Relaxed surfaces of Fe5B3 (I4/mcm)

Miller indices refer to the conventional cell with roughly a = 5.4 Å, c = 9.9 Å. A slab's termination, or an adsorbate's site, needn't be the most stable one. Unless it was free, the lattice is the bulk crystal's, which may come from another functional.

A (105) slab (36 B and 60 Fe atoms, net moment 139 μB), relaxed in r2SCAN with the first 39 atoms held:
96
Lattice="5.3768 0 0 -2.6884 14.3282 0 0 0 26.4736" pbc="T T F"
Fe 0.917 2.276 11.026
Fe -0.917 8.031 11.089
B -0.635 12.123 11.13
B 0 4.294 11.375
B 2.053 10.793 11.621
Fe 4.46 0.557 11.661
Fe 0.917 6.311 11.724
Fe 0 10.197 11.841
Fe 3.605 5.509 12.02
Fe -0.917 14.083 11.957
B 3.323 9.601 12.06
B 2.688 1.772 12.306
B 0.635 8.271 12.552
Fe 0.917 12.363 12.592
Fe 1.772 3.789 12.655
Fe 2.688 7.675 12.771
Fe -1.772 11.56 12.888
Fe 4.46 2.987 12.951
B -0.635 7.079 12.991
B 2.688 13.578 13.237
B 2.053 5.748 13.482
Fe 1.772 9.841 13.523
Fe 0.917 1.267 13.586
Fe 0 5.153 13.702
Fe -0.917 9.038 13.819
Fe 3.605 0.465 13.882
B 3.323 4.557 13.922
B 0 11.056 14.168
B 0.635 3.226 14.413
Fe 0.917 7.319 14.453
Fe -0.917 13.073 14.516
Fe 2.688 2.631 14.633
Fe 3.605 6.516 14.75
Fe 1.772 12.271 14.813
B 4.742 2.035 14.853
B 2.688 8.534 15.098
B 2.053 0.704 15.344
Fe 1.772 4.796 15.384
Fe -1.772 10.551 15.447
Fe 4.404 4.63 7.166
Fe 1.724 3.902 7.425
B -0.72 6.597 7.911
Fe 3.632 2.134 8.057
B 0.649 5.584 8.055
Fe 2.682 6.061 8.226
Fe 0.963 1.335 8.331
B 3.281 4.069 8.82
Fe 3.652 8.188 8.905
Fe -0.002 3.494 9.046
B 2.682 11.988 8.992
Fe 1.756 13.805 9.002
Fe 0.801 7.374 9.193
B 2.053 2.848 9.252
Fe -0.999 13.08 9.277
B 4.743 1.493 9.688
B 0.005 9.36 9.714
Fe -0.92 5.626 9.83
Fe 0.979 11.28 9.885
Fe 2.69 0.915 9.971
Fe 1.764 4.819 10.107
Fe -1.682 10.594 10.114
B 0.626 0.313 10.15
B 2.638 6.836 10.4
B 0.613 13.283 10.633
Fe 3.602 3.09 10.73
Fe 1.789 8.827 10.782
Fe 2.681 12.74 10.994
Fe -0.001 0.089 15.494
Fe 4.48 3.999 15.702
Fe 0.92 9.723 15.744
B 0.622 13.882 15.822
B -0.05 6.001 16.08
B -2.073 12.518 16.322
Fe 1.009 2.228 16.368
Fe -0.929 8.016 16.38
Fe 0.005 11.882 16.4
Fe 3.665 1.546 16.594
Fe 1.764 7.22 16.652
B 2.691 3.479 16.766
B 2.074 11.329 16.771
B -0.635 9.987 17.233
Fe -0.978 14.028 17.242
Fe 3.486 5.468 17.28
Fe 2.682 9.351 17.441
B 0.005 0.809 17.477
Fe 1.699 13.342 17.505
Fe 0.966 4.657 17.57
B 0.598 8.786 17.683
Fe -1.691 11.523 18.136
Fe -0.007 6.782 18.268
B 3.331 7.27 18.405
Fe 0.934 10.797 18.39
B 0.005 12.619 18.398
B 1.969 6.241 18.561
Fe -0.976 8.952 19.051
Fe 1.726 8.211 19.317
